Relaxed structures: I41/amd Mo2N(001) on I41md NbP(001)

5 cells of Mo2N(001) on 8 of NbP(001), with [2-10] along [1-10]; the film is strained by −0.9% and −0.9% in the plane and +2.3% along its normal. The learned potential PET-MAD placed the film on the substrate, for up to three pairs of terminations. DFT then relaxed up to 6 Å on each side of the interface, with the rest of the substrate held and the rest of the film rigid, and the same atoms of each slab alone.

The interface (60 Mo, 30 N, 40 Nb and 40 P atoms), relaxed in r2SCAN+rVV10:
170
Lattice="6.6686 6.6686 0 -6.6686 6.6686 0 0 0 38.4" pbc="T T F"
P -1.666 4.993 6.776
P 1.668 4.993 6.776
P -5.001 8.327 6.776
P -1.667 8.327 6.776
P 1.668 8.327 6.776
P 5.002 8.327 6.776
P -1.667 11.662 6.776
P 1.668 11.662 6.776
Nb 0.003 3.326 7.658
Nb -3.331 6.66 7.658
Nb 0.003 6.66 7.658
Nb 3.338 6.66 7.658
Nb -3.331 9.994 7.658
Nb 0.003 9.994 7.658
Nb 3.338 9.994 7.658
Nb 0.003 13.329 7.658
P 0.002 1.66 9.595
P -3.333 4.994 9.595
P 0.002 4.994 9.595
P 3.336 4.994 9.595
P -3.333 8.328 9.595
P 0.002 8.328 9.595
P 3.336 8.328 9.595
P 0.002 11.663 9.595
Nb -1.666 3.328 10.561
Nb 1.668 3.328 10.561
Nb -5 6.662 10.561
Nb -1.666 6.662 10.561
Nb 1.668 6.662 10.561
Nb 5.003 6.662 10.561
Nb -1.666 9.997 10.561
Nb 1.668 9.997 10.561
P 0 0 12.451
P -3.334 3.334 12.451
P 0 3.334 12.451
P 3.334 3.334 12.451
P -3.334 6.669 12.451
P 0 6.669 12.451
P 3.334 6.669 12.451
P 0 10.003 12.451
Nb -1.667 1.667 13.394
Nb 1.667 1.667 13.394
Nb -5.001 5.001 13.394
Nb -1.667 5.002 13.394
Nb 1.667 5.002 13.394
Nb 5.002 5.002 13.394
Nb -1.667 8.336 13.394
Nb 1.667 8.336 13.394
P -1.661 3.327 15.294
P 1.666 3.335 15.298
P -5.002 6.669 15.298
P -1.676 6.676 15.294
P 1.66 6.673 15.295
P 5.002 6.669 15.29
P -1.67 10.003 15.29
P 1.673 9.999 15.295
Nb 0.006 1.665 16.23
Nb -3.326 4.999 16.24
Nb -0.011 5.004 16.24
Nb 3.33 5.003 16.237
Nb -3.342 8.338 16.231
Nb 0.001 8.343 16.237
Nb 3.332 8.328 16.236
Nb 0.003 11.668 16.237
P 5.013 8.311 18.142
P -1.682 8.361 18.143
P 1.666 1.667 18.197
P -1.669 5.001 18.166
P 1.641 5.03 18.155
P 5.001 5.001 18.155
P 1.666 8.334 18.181
P 1.69 11.642 18.155
Nb 3.265 3.4 19.017
Nb -6.602 6.604 19.017
Nb -0.028 3.271 19.064
Nb -3.308 6.732 19.066
Nb 0.013 6.664 19.077
Nb 3.38 6.719 19.05
Nb -0.046 9.95 19.051
Nb 3.317 10.006 19.076
Mo 1.661 1.665 21.037
N 1.016 6.34 21.063
N 2.307 10.327 21.06
N -0.364 2.381 21.229
N -2.981 7.614 21.232
Mo 1.663 8.332 21.253
Mo 0.409 4.456 21.396
N 4.996 4.997 21.426
Mo -3.752 5.541 21.396
Mo 5.654 6.983 21.443
Mo -2.329 9.678 21.442
Mo -2.28 2.998 21.505
Mo 3.05 5.63 21.487
Mo -1.064 6.998 21.507
Mo 0.274 11.036 21.489
Mo 2.33 3.643 23.184
Mo -1.674 4.997 23.175
Mo -5.675 6.353 23.185
Mo 3.658 7.671 23.176
Mo -0.338 8.993 23.177
Mo 0.991 6.336 23.29
Mo 2.33 10.336 23.288
Mo -0.29 2.303 23.403
Mo -3.056 7.703 23.404
N 1.661 8.336 23.371
N 0.33 4.332 23.497
Mo 4.997 5.004 23.491
N -3.676 5.672 23.497
N 5.663 7.017 23.559
N -2.34 9.659 23.56
N 2.326 3.674 25.301
N -1.673 4.999 25.299
N -5.67 6.328 25.302
N 3.653 7.672 25.286
N -0.329 8.997 25.287
Mo 1.658 1.667 25.401
Mo -2.328 2.985 25.409
Mo 2.972 5.668 25.419
Mo -1.026 7.015 25.409
Mo 0.345 11.005 25.419
Mo 0.315 4.308 25.577
Mo -3.652 5.706 25.576
Mo 5.67 7.022 25.609
Mo 1.664 8.342 25.558
Mo -2.339 9.661 25.609
Mo -0.332 2.341 27.297
Mo 5.003 5.008 27.297
Mo 1.002 6.342 27.297
Mo -2.999 7.676 27.297
Mo 2.336 10.343 27.297
Mo 2.345 3.662 27.396
Mo -1.656 4.996 27.396
Mo -5.657 6.33 27.396
Mo 3.679 7.663 27.396
Mo -0.322 8.997 27.396
N -2.338 2.994 27.545
N 2.997 5.662 27.545
N -1.004 6.995 27.545
N -5.005 8.329 27.545
N 0.33 10.997 27.545
N -0.354 2.328 29.392
N 4.981 4.995 29.392
N 0.979 6.329 29.392
N -3.022 7.662 29.392
N 2.313 10.33 29.392
Mo 0.284 4.345 29.526
Mo -3.718 5.678 29.526
Mo 5.618 7.012 29.526
Mo 1.617 8.346 29.526
Mo -2.384 9.68 29.526
Mo 1.673 1.674 29.66
Mo -2.328 3.007 29.66
Mo 3.007 5.675 29.66
Mo -0.994 7.009 29.66
Mo 0.339 11.01 29.66
Mo -0.225 2.315 31.403
Mo 2.299 3.667 31.369
Mo -1.703 5.001 31.369
Mo -5.704 6.335 31.369
Mo 1.109 6.316 31.403
Mo -2.892 7.65 31.403
Mo 3.632 7.668 31.369
Mo -0.369 9.002 31.369
Mo 2.443 10.318 31.403
Mo -1.558 11.651 31.403
N 0.278 4.367 31.712
N -3.723 5.701 31.712
N 5.613 7.034 31.712
N 1.612 8.368 31.712
N -2.389 9.702 31.712

The strained slab of I41/amd Mo2N(001) alone (60 Mo and 30 N atoms), relaxed in r2SCAN+rVV10:
90
Lattice="6.6686 6.6686 0 -6.6686 6.6686 0 0 0 24" pbc="T T F"
N -0.349 2.334 6.686
N 4.986 5.001 6.686
N 0.985 6.335 6.686
N -3.017 7.668 6.686
N 2.318 10.336 6.686
Mo 0.317 4.334 6.994
Mo -3.685 5.668 6.994
Mo 5.652 7.001 6.994
Mo 1.65 8.335 6.994
Mo -2.351 9.669 6.994
Mo 1.65 1.663 7.075
Mo -2.351 2.997 7.075
Mo 2.984 5.664 7.075
Mo -1.017 6.998 7.075
Mo 0.316 10.999 7.075
Mo 2.319 3.667 8.716
Mo -1.682 5 8.716
Mo -5.683 6.334 8.716
Mo 3.653 7.668 8.716
Mo -0.348 9.001 8.716
Mo -0.354 2.33 8.87
Mo 4.981 4.997 8.87
Mo 0.98 6.331 8.87
Mo -3.021 7.665 8.87
Mo 2.314 10.332 8.87
N 0.317 4.328 9.027
N -3.684 5.662 9.027
N 5.652 6.996 9.027
N 1.65 8.329 9.027
N -2.351 9.663 9.027
N 2.318 3.662 10.854
N -1.683 4.996 10.854
N -5.684 6.33 10.854
N 3.652 7.663 10.854
N -0.35 8.997 10.854
Mo 1.646 1.662 11
Mo -2.355 2.996 11
Mo 2.98 5.663 11
Mo -1.021 6.997 11
Mo 0.313 10.998 11
Mo 0.318 4.327 11.154
Mo -3.684 5.661 11.154
Mo 5.652 6.995 11.154
Mo 1.651 8.328 11.154
Mo -2.35 9.662 11.154
Mo -0.347 2.329 12.863
Mo 4.988 4.996 12.863
Mo 0.987 6.33 12.863
Mo -3.014 7.664 12.863
Mo 2.321 10.331 12.863
Mo 2.33 3.65 12.962
Mo -1.671 4.984 12.962
Mo -5.672 6.318 12.962
Mo 3.664 7.652 12.962
Mo -0.337 8.985 12.962
N 1.648 1.649 13.112
N -2.353 2.982 13.112
N 2.982 5.65 13.112
N -1.019 6.983 13.112
N 0.315 10.985 13.112
N -0.369 2.316 14.959
N 4.965 4.983 14.959
N 0.964 6.317 14.959
N -3.037 7.65 14.959
N 2.298 10.318 14.959
Mo 0.268 4.333 15.092
Mo -3.733 5.666 15.092
Mo 5.603 7 15.092
Mo 1.602 8.334 15.092
Mo -2.399 9.668 15.092
Mo 1.658 1.662 15.226
Mo -2.343 2.995 15.226
Mo 2.992 5.663 15.226
Mo -1.009 6.997 15.226
Mo 0.324 10.998 15.226
Mo 2.283 3.655 16.935
Mo -1.718 4.989 16.935
Mo -5.719 6.323 16.935
Mo 3.617 7.656 16.935
Mo -0.384 8.99 16.935
Mo -0.24 2.303 16.969
Mo 1.094 6.304 16.969
Mo -2.907 7.638 16.969
Mo 2.428 10.306 16.969
Mo -1.573 11.639 16.969
N 0.263 4.355 17.279
N -3.738 5.689 17.279
N 5.598 7.022 17.279
N 1.597 8.356 17.279
N -2.405 9.69 17.279
